Relaxed structures from a DFT study of Ag at the Σ19 (331)[1-10] symmetric tilt grain boundary in fcc Cu

They can include metastable forms and reference structures, such as a clean host or a free molecule. Learned potentials proposed many of the starting structures, and made any amorphous part.

A bicrystal and its third vector (AgCu223), relaxed in r2SCAN:
224
Lattice="10.1135 0 0.0003 5.0567 11.0209 0.0033 0.0008 0.0066 23.4347" pbc="T T T"
Cu 6.32 10.6 0.05
Cu 8.848 10.603 0.052
Cu 11.376 10.607 0.055
Cu 13.904 10.603 0.052
Cu 3.794 7.371 0.924
Cu 6.32 7.37 0.923
Cu 8.846 7.371 0.924
Cu 11.377 7.371 0.926
Cu 2.528 1.471 1.101
Cu 5.056 1.474 1.102
Cu 7.583 1.474 1.102
Cu 10.112 1.471 1.101
Cu 3.791 3.495 1.733
Cu 6.32 3.496 1.734
Cu 8.848 3.495 1.731
Cu 11.376 3.493 1.731
Cu 5.056 9.274 1.765
Cu 7.583 9.273 1.765
Cu 10.112 9.273 1.765
Cu 12.641 9.273 1.765
Cu 5.055 5.638 2.313
Cu 7.584 5.638 2.314
Cu 10.112 5.637 2.311
Cu 12.641 5.637 2.311
Cu 1.263 0.136 2.711
Cu 3.791 0.136 2.711
Cu 6.319 0.136 2.712
Cu 8.848 0.136 2.711
Cu 3.792 7.701 3.338
Cu 6.32 7.7 3.339
Cu 8.847 7.701 3.338
Cu 11.376 7.701 3.338
Cu 2.527 2.159 3.478
Cu 5.056 2.16 3.48
Cu 7.583 2.16 3.48
Cu 10.111 2.159 3.478
Cu 3.792 4.244 4.114
Cu 6.319 4.246 4.115
Cu 8.847 4.244 4.113
Cu 11.376 4.243 4.11
Cu 5.057 9.697 4.276
Cu 7.583 9.697 4.276
Cu 10.112 9.697 4.275
Cu 12.641 9.697 4.275
Cu 5.055 6.255 4.918
Cu 7.584 6.255 4.919
Cu 10.111 6.253 4.911
Cu 12.641 6.253 4.911
Cu 1.263 0.694 5.137
Cu 3.791 0.693 5.138
Cu 6.32 0.693 5.139
Cu 8.848 0.693 5.138
Cu 3.793 8.26 5.842
Cu 6.319 8.259 5.847
Cu 8.846 8.26 5.842
Cu 11.376 8.26 5.839
Cu 2.528 2.745 5.851
Cu 5.056 2.746 5.854
Cu 7.583 2.746 5.853
Cu 10.111 2.745 5.852
Cu 3.792 4.801 6.559
Cu 6.32 4.803 6.562
Cu 8.847 4.801 6.559
Cu 11.376 4.799 6.551
Cu 5.057 10.268 6.768
Cu 7.581 10.268 6.768
Cu 10.111 10.265 6.768
Cu 12.641 10.265 6.768
Cu 5.056 6.82 7.416
Cu 7.583 6.821 7.416
Cu 10.11 6.816 7.395
Cu 12.642 6.816 7.395
Cu 1.263 1.247 7.59
Cu 3.792 1.245 7.589
Cu 6.32 1.242 7.59
Cu 8.847 1.245 7.589
Cu 2.527 3.332 8.224
Cu 5.056 3.329 8.227
Cu 7.582 3.329 8.227
Cu 10.111 3.332 8.224
Cu 8.838 8.84 8.343
Cu 11.376 8.834 8.339
Cu 13.914 8.84 8.343
Cu 6.319 8.834 8.352
Cu 3.796 5.352 8.991
Cu 6.32 5.352 8.993
Cu 8.844 5.352 8.991
Cu 11.376 5.355 8.973
Cu 5.056 10.876 9.395
Cu 7.583 10.876 9.395
Cu 10.112 10.869 9.395
Cu 12.641 10.869 9.395
Cu 10.08 7.281 9.84
Cu 12.673 7.281 9.84
Cu 5.067 7.262 9.903
Cu 7.573 7.262 9.903
Cu 1.262 1.994 9.974
Cu 3.791 1.986 9.971
Cu 6.319 1.983 9.972
Cu 8.847 1.986 9.971
Cu 2.538 4.004 10.608
Cu 5.059 4.002 10.612
Cu 7.581 4.001 10.613
Cu 10.102 4.004 10.608
Cu 8.847 9.141 10.788
Cu 11.377 9.128 10.782
Cu 13.907 9.142 10.788
Cu 6.32 9.151 10.787
Cu 3.869 5.941 11.631
Cu 6.32 5.931 11.637
Cu 8.77 5.942 11.631
Ag 11.376 6.057 11.713
Cu 1.264 0.412 11.773
Cu 3.795 0.403 11.77
Cu 6.321 0.397 11.768
Cu 8.848 0.403 11.77
Cu 11.377 3.633 12.661
Cu 3.786 3.681 12.662
Cu 6.32 3.672 12.658
Cu 8.855 3.681 12.662
Cu 5.055 9.535 12.822
Cu 7.587 9.536 12.822
Cu 10.113 9.532 12.826
Cu 12.642 9.532 12.826
Cu 6.322 7.513 13.447
Cu 2.535 1.747 13.485
Cu 10.106 1.747 13.485
Cu 5.058 1.753 13.475
Cu 7.584 1.753 13.476
Cu 3.782 7.509 13.466
Cu 8.86 7.509 13.466
Cu 11.378 7.585 13.644
Cu 2.532 5.372 14.117
Cu 5.057 5.386 14.052
Cu 7.585 5.386 14.052
Cu 10.11 5.372 14.118
Cu 6.321 10.887 14.431
Cu 8.849 10.888 14.432
Cu 11.378 10.885 14.433
Cu 13.907 10.888 14.433
Cu 3.795 3.312 15.073
Cu 6.321 3.316 15.067
Cu 8.848 3.312 15.073
Cu 11.378 3.308 15.078
Cu 5.062 8.863 15.203
Cu 7.581 8.863 15.203
Cu 10.093 8.892 15.251
Cu 12.663 8.892 15.25
Cu 6.321 6.779 15.841
Cu 3.792 6.785 15.858
Cu 8.85 6.785 15.859
Cu 11.378 6.787 15.925
Cu 2.528 1.322 16.007
Cu 5.058 1.321 16.004
Cu 7.585 1.321 16.003
Cu 10.114 1.322 16.007
Cu 5.057 4.764 16.647
Cu 7.586 4.764 16.647
Cu 2.529 4.757 16.666
Cu 10.113 4.757 16.667
Cu 6.321 10.334 16.87
Cu 8.842 10.34 16.881
Cu 11.378 10.341 16.886
Cu 13.914 10.34 16.882
Cu 1.264 2.754 17.585
Cu 3.794 2.756 17.581
Cu 6.322 2.758 17.576
Cu 8.848 2.755 17.581
Cu 5.058 8.278 17.581
Cu 7.585 8.278 17.581
Cu 10.112 8.286 17.611
Cu 12.645 8.286 17.611
Cu 3.792 6.216 18.294
Cu 6.322 6.217 18.285
Cu 8.851 6.216 18.294
Cu 11.378 6.213 18.321
Cu 2.527 0.761 18.518
Cu 5.057 0.761 18.517
Cu 7.586 0.761 18.517
Cu 10.116 0.76 18.518
Cu 5.057 4.198 19.145
Cu 7.586 4.198 19.145
Cu 2.529 4.193 19.155
Cu 10.114 4.193 19.156
Cu 6.322 9.772 19.321
Cu 8.849 9.776 19.33
Cu 11.378 9.777 19.338
Cu 13.908 9.776 19.331
Cu 5.057 7.685 19.952
Cu 7.586 7.685 19.952
Cu 10.114 7.686 19.969
Cu 12.643 7.686 19.969
Cu 1.265 2.202 20.097
Cu 3.793 2.203 20.094
Cu 6.321 2.204 20.092
Cu 8.849 2.202 20.094
Cu 3.793 5.658 20.716
Cu 6.321 5.66 20.71
Cu 8.85 5.658 20.717
Cu 11.378 5.655 20.729
Cu 2.529 0.142 21.126
Cu 5.057 0.143 21.129
Cu 7.586 0.142 21.13
Cu 10.115 0.142 21.128
Cu 2.53 3.776 21.667
Cu 5.057 3.779 21.66
Cu 7.585 3.779 21.659
Cu 10.113 3.776 21.668
Cu 6.322 9.016 21.702
Cu 8.848 9.017 21.71
Cu 11.378 9.017 21.718
Cu 13.909 9.016 21.711
Cu 5.058 6.989 22.33
Cu 7.585 6.989 22.329
Cu 10.113 6.99 22.337
Cu 12.644 6.989 22.337
Cu 1.265 1.877 22.511
Cu 3.794 1.879 22.51
Cu 6.321 1.882 22.51
Cu 8.848 1.879 22.51
Cu 3.795 5.099 23.383
Cu 6.322 5.098 23.381
Cu 8.848 5.099 23.382
Cu 11.378 5.099 23.385

A bicrystal and its third vector (Cu224), relaxed in r2SCAN:
224
Lattice="10.1135 0 0 5.0567 11.0209 0 0 0 23.3822" pbc="T T T"
Cu 6.321 10.608 0.051
Cu 8.849 10.608 0.051
Cu 11.378 10.608 0.051
Cu 13.906 10.608 0.051
Cu 3.793 7.384 0.921
Cu 6.321 7.384 0.921
Cu 8.849 7.384 0.921
Cu 11.378 7.384 0.921
Cu 2.528 1.474 1.104
Cu 5.057 1.474 1.104
Cu 7.585 1.474 1.104
Cu 10.113 1.474 1.104
Cu 3.793 3.499 1.727
Cu 6.321 3.499 1.727
Cu 8.849 3.499 1.727
Cu 11.378 3.499 1.727
Cu 5.057 9.284 1.767
Cu 7.585 9.284 1.767
Cu 10.113 9.284 1.767
Cu 12.642 9.284 1.767
Cu 5.057 5.647 2.306
Cu 7.585 5.647 2.306
Cu 10.113 5.647 2.306
Cu 12.642 5.647 2.306
Cu 1.264 0.142 2.717
Cu 3.793 0.142 2.717
Cu 6.321 0.142 2.717
Cu 8.849 0.142 2.717
Cu 3.793 7.71 3.336
Cu 6.321 7.71 3.336
Cu 8.849 7.71 3.336
Cu 11.378 7.71 3.336
Cu 2.528 2.166 3.478
Cu 5.057 2.166 3.478
Cu 7.585 2.166 3.478
Cu 10.113 2.166 3.478
Cu 3.793 4.254 4.105
Cu 6.321 4.254 4.105
Cu 8.849 4.254 4.105
Cu 11.378 4.254 4.105
Cu 5.057 9.703 4.281
Cu 7.585 9.703 4.281
Cu 10.113 9.703 4.281
Cu 12.642 9.703 4.281
Cu 5.057 6.264 4.911
Cu 7.585 6.264 4.911
Cu 10.113 6.264 4.911
Cu 12.642 6.264 4.911
Cu 1.264 0.697 5.143
Cu 3.793 0.697 5.143
Cu 6.321 0.697 5.143
Cu 8.849 0.697 5.143
Cu 2.528 2.755 5.846
Cu 5.057 2.755 5.846
Cu 7.585 2.755 5.846
Cu 10.113 2.755 5.846
Cu 3.793 8.266 5.846
Cu 6.321 8.266 5.846
Cu 8.849 8.266 5.846
Cu 11.378 8.266 5.846
Cu 3.793 4.813 6.548
Cu 6.321 4.813 6.548
Cu 8.849 4.813 6.548
Cu 11.378 4.813 6.548
Cu 5.057 10.267 6.78
Cu 7.585 10.267 6.78
Cu 10.113 10.267 6.78
Cu 12.642 10.267 6.78
Cu 5.057 6.829 7.411
Cu 7.585 6.829 7.411
Cu 10.113 6.829 7.411
Cu 12.642 6.829 7.411
Cu 1.264 1.256 7.586
Cu 3.793 1.256 7.586
Cu 6.321 1.256 7.586
Cu 8.849 1.256 7.586
Cu 2.528 3.344 8.213
Cu 5.057 3.344 8.213
Cu 7.585 3.344 8.213
Cu 10.113 3.344 8.213
Cu 6.321 8.822 8.355
Cu 8.849 8.822 8.355
Cu 11.378 8.822 8.355
Cu 13.906 8.822 8.355
Cu 3.793 5.368 8.974
Cu 6.321 5.368 8.974
Cu 8.849 5.368 8.974
Cu 11.378 5.368 8.974
Cu 5.057 10.885 9.385
Cu 7.585 10.885 9.385
Cu 10.113 10.885 9.385
Cu 12.642 10.885 9.385
Cu 5.057 7.248 9.924
Cu 7.585 7.248 9.924
Cu 10.113 7.248 9.924
Cu 12.642 7.248 9.924
Cu 1.264 2.011 9.964
Cu 3.793 2.011 9.964
Cu 6.321 2.011 9.964
Cu 8.849 2.011 9.964
Cu 2.528 4.037 10.587
Cu 5.057 4.037 10.587
Cu 7.585 4.037 10.587
Cu 10.113 4.037 10.587
Cu 6.321 9.147 10.77
Cu 8.849 9.147 10.77
Cu 11.378 9.147 10.77
Cu 13.906 9.147 10.77
Cu 3.793 5.924 11.641
Cu 6.321 5.924 11.641
Cu 8.849 5.924 11.641
Cu 11.378 5.924 11.641
Cu 1.264 0.413 11.742
Cu 3.793 0.413 11.742
Cu 6.321 0.413 11.742
Cu 8.849 0.413 11.742
Cu 3.793 3.637 12.612
Cu 6.321 3.637 12.612
Cu 8.849 3.637 12.612
Cu 11.378 3.637 12.612
Cu 5.057 9.547 12.795
Cu 7.585 9.547 12.795
Cu 10.113 9.547 12.795
Cu 12.642 9.547 12.795
Cu 3.793 7.522 13.418
Cu 6.321 7.522 13.418
Cu 8.849 7.522 13.418
Cu 11.378 7.522 13.418
Cu 2.528 1.737 13.458
Cu 5.057 1.737 13.458
Cu 7.585 1.737 13.458
Cu 10.113 1.737 13.458
Cu 2.528 5.374 13.997
Cu 5.057 5.374 13.997
Cu 7.585 5.374 13.997
Cu 10.113 5.374 13.997
Cu 6.321 10.879 14.408
Cu 8.849 10.879 14.408
Cu 11.378 10.879 14.408
Cu 13.906 10.879 14.408
Cu 3.793 3.311 15.027
Cu 6.321 3.311 15.027
Cu 8.849 3.311 15.027
Cu 11.378 3.311 15.027
Cu 5.057 8.855 15.169
Cu 7.585 8.855 15.169
Cu 10.113 8.855 15.169
Cu 12.642 8.855 15.169
Cu 3.793 6.767 15.797
Cu 6.321 6.767 15.797
Cu 8.849 6.767 15.797
Cu 11.378 6.767 15.797
Cu 2.528 1.318 15.972
Cu 5.057 1.318 15.972
Cu 7.585 1.318 15.972
Cu 10.113 1.318 15.972
Cu 2.528 4.757 16.602
Cu 5.057 4.757 16.602
Cu 7.585 4.757 16.602
Cu 10.113 4.757 16.602
Cu 6.321 10.324 16.834
Cu 8.849 10.324 16.834
Cu 11.378 10.324 16.834
Cu 13.906 10.324 16.834
Cu 1.264 2.755 17.537
Cu 3.793 2.755 17.537
Cu 6.321 2.755 17.537
Cu 8.849 2.755 17.537
Cu 5.057 8.266 17.537
Cu 7.585 8.266 17.537
Cu 10.113 8.266 17.537
Cu 12.642 8.266 17.537
Cu 3.793 6.207 18.24
Cu 6.321 6.207 18.24
Cu 8.849 6.207 18.24
Cu 11.378 6.207 18.24
Cu 2.528 0.754 18.471
Cu 5.057 0.754 18.471
Cu 7.585 0.754 18.471
Cu 10.113 0.754 18.471
Cu 2.528 4.192 19.102
Cu 5.057 4.192 19.102
Cu 7.585 4.192 19.102
Cu 10.113 4.192 19.102
Cu 6.321 9.765 19.277
Cu 8.849 9.765 19.277
Cu 11.378 9.765 19.277
Cu 13.906 9.765 19.277
Cu 5.057 7.677 19.904
Cu 7.585 7.677 19.904
Cu 10.113 7.677 19.904
Cu 12.642 7.677 19.904
Cu 1.264 2.199 20.046
Cu 3.793 2.199 20.046
Cu 6.321 2.199 20.046
Cu 8.849 2.199 20.046
Cu 3.793 5.653 20.665
Cu 6.321 5.653 20.665
Cu 8.849 5.653 20.665
Cu 11.378 5.653 20.665
Cu 2.528 0.136 21.076
Cu 5.057 0.136 21.076
Cu 7.585 0.136 21.076
Cu 10.113 0.136 21.076
Cu 2.528 3.773 21.615
Cu 5.057 3.773 21.615
Cu 7.585 3.773 21.615
Cu 10.113 3.773 21.615
Cu 6.321 9.01 21.655
Cu 8.849 9.01 21.655
Cu 11.378 9.01 21.655
Cu 13.906 9.01 21.655
Cu 5.057 6.984 22.279
Cu 7.585 6.984 22.279
Cu 10.113 6.984 22.279
Cu 12.642 6.984 22.279
Cu 1.264 1.874 22.461
Cu 3.793 1.874 22.461
Cu 6.321 1.874 22.461
Cu 8.849 1.874 22.461
Cu 3.793 5.097 23.332
Cu 6.321 5.097 23.332
Cu 8.849 5.097 23.332
Cu 11.378 5.097 23.332

A bicrystal and its third vector (AgCu55), relaxed in r2SCAN:
56
Lattice="2.5284 0 -0.0001 0 11.0209 0.0044 -0.0011 0.0094 23.5727" pbc="T T T"
Cu 1.263 10.606 0.058
Cu 1.263 7.36 0.931
Cu 2.527 1.478 1.103
Cu 1.263 3.495 1.744
Cu 2.527 9.268 1.762
Cu 2.527 5.631 2.322
Cu 1.263 0.138 2.707
Cu 1.263 7.697 3.343
Cu 2.527 2.161 3.487
Cu 1.263 4.238 4.131
Cu 2.527 9.699 4.268
Cu 2.527 6.247 4.921
Cu 1.263 0.701 5.132
Cu 1.263 8.265 5.837
Cu 2.528 2.74 5.874
Cu 1.263 4.791 6.579
Cu 2.528 10.286 6.744
Cu 2.527 6.813 7.388
Cu 1.263 1.238 7.607
Cu -0.001 3.322 8.259
Cu 1.263 8.891 8.32
Cu 1.264 5.343 9.017
Cu 2.528 10.867 9.426
Cu 0 7.344 9.768
Cu 1.264 1.958 9.999
Cu -0.001 3.95 10.672
Cu 1.263 9.148 10.829
Ag 1.268 6.109 11.724
Cu 1.262 0.405 11.845
Cu 1.263 3.715 12.777
Cu 2.527 9.519 12.901
Cu 2.527 1.774 13.556
Cu 1.261 7.577 13.754
Cu 2.527 5.397 14.28
Cu 1.262 10.903 14.51
Cu 1.263 3.317 15.19
Cu 2.526 8.936 15.388
Cu 2.526 1.329 16.104
Cu 1.263 6.818 16.06
Cu 2.527 4.766 16.799
Cu 1.262 10.377 17.016
Cu 1.262 2.754 17.701
Cu 2.526 8.315 17.755
Cu 1.262 6.227 18.451
Cu 2.526 0.776 18.654
Cu 2.526 4.195 19.28
Cu 1.262 9.795 19.478
Cu 2.526 7.698 20.109
Cu 1.262 2.209 20.231
Cu 1.262 5.662 20.857
Cu 2.526 0.15 21.277
Cu 2.526 3.783 21.797
Cu 1.262 9.02 21.86
Cu 2.526 6.987 22.477
Cu 1.261 1.89 22.65
Cu 1.262 5.093 23.524

A bicrystal and its third vector (Cu56), relaxed in r2SCAN:
{"group": "Pbam", "cell": {"a": 11.021, "b": 23.37, "c": 2.528}, "sites": [["Cu", "2a", 0, 0, 0], ["Cu", "2d", 0, 0.5, 0.5], ["Cu", "4g", 0.0538, 0.1012, 0], ["Cu", "4g", 0.0921, 0.6745, 0], ["Cu", "4g", 0.1171, 0.2028, 0], ["Cu", "4g", 0.1301, 0.5669, 0], ["Cu", "4g", 0.1817, 0.4599, 0], ["Cu", "4g", 0.2381, 0.3484, 0], ["Cu", "4h", 0.0507, 0.3926, 0.5], ["Cu", "4h", 0.0667, 0.8238, 0.5], ["Cu", "4h", 0.0802, 0.2893, 0.5], ["Cu", "4h", 0.1358, 0.9255, 0.5], ["Cu", "4h", 0.187, 0.03, 0.5], ["Cu", "4h", 0.2118, 0.7479, 0.5], ["Cu", "4h", 0.2375, 0.1337, 0.5]]}
